Relaxed structures from a DFT study of the aqueous cleavage of the Ga-Sb bond of Ga(OH)2(H2O)-SbH2 (a cluster model of GaSb) by OH⁻; 3 further explicit waters, hydrolysis

They can include metastable forms and fragments. Learned potentials proposed many of the starting structures.

The reactants' complex (1 Ga, 13 H, 7 O and 1 Sb atoms, charge -1, singlet), relaxed in B3LYP-D4 in a continuum of water:
22
pbc="F F F"
O 0.698 1.06 -0.095
Ga 1.343 -0.741 -0.006
O 0.541 -1.491 1.534
O 0.358 -1.705 -1.301
Sb 3.976 -0.922 -0.158
O -1.375 1.76 -1.656
O -2.131 -1.007 1.485
O -2.22 -0.898 -1.318
O -1.159 1.636 1.868
H 1.44 1.678 -0.166
H 0.926 -1.121 2.342
H -0.581 1.537 -1.093
H 0.756 -1.625 -2.18
H 4.176 0.305 1.034
H 4.038 0.25 -1.418
H -1.88 2.396 -1.129
H -1.166 -1.238 1.55
H -2.285 -0.971 0.513
H -1.289 -1.25 -1.358
H -2.089 0.063 -1.479
H -0.438 1.505 1.206
H -1.637 0.779 1.825

The products' complex (1 Ga, 13 H, 7 O and 1 Sb atoms, charge -1, singlet), relaxed in B3LYP-D4 in a continuum of water:
22
pbc="F F F"
O 1.074 -0.235 -1.372
Ga 0.344 -1.128 0.105
O -1.235 -1.96 -0.435
O -0.246 0.054 1.43
Sb 3.74 1.121 1.387
O -0.426 1.997 -1.919
O -2.117 1.683 0.32
O 1.517 -2.411 0.772
O -3.427 -0.489 -0.849
H 2.467 1.892 0.531
H -1.084 -2.609 -1.138
H 0.512 0.507 1.831
H -2.697 0.992 -0.073
H 3.693 -0.235 0.331
H 2.626 0.38 2.465
H -1.055 1.985 -1.163
H 1.965 0.077 -1.153
H -1.422 1.15 0.788
H 2.39 -2.014 0.909
H 0.14 1.201 -1.753
H -2.629 -1.074 -0.706
H -4.128 -0.883 -0.309

An intermediate (1 Ga, 13 H, 7 O and 1 Sb atoms, charge -1, singlet), relaxed in B3LYP-D4 in a continuum of water:
22
pbc="F F F"
O 1.374 0.252 0.504
Ga 0.022 -1.013 1.143
O -1.312 -1.091 -0.141
O 0.907 -2.579 1.517
Sb 2.593 -1.41 -2.278
O 0.091 2.381 -0.275
O -1.666 2.222 1.834
O -0.723 -0.191 2.621
O -0.885 0.634 -2.179
H 1.828 -0.135 -0.321
H -1.371 -1.978 -0.527
H 1.397 -2.879 0.736
H -2.593 2.096 1.583
H 1.477 -0.647 -3.367
H 1.42 -2.636 -1.932
H -0.604 2.4 0.43
H 0.948 1.132 0.212
H -1.363 1.332 2.164
H -0.081 -0.067 3.337
H -0.326 1.9 -1.031
H -1.075 -0.024 -1.456
H -0.058 0.301 -2.574
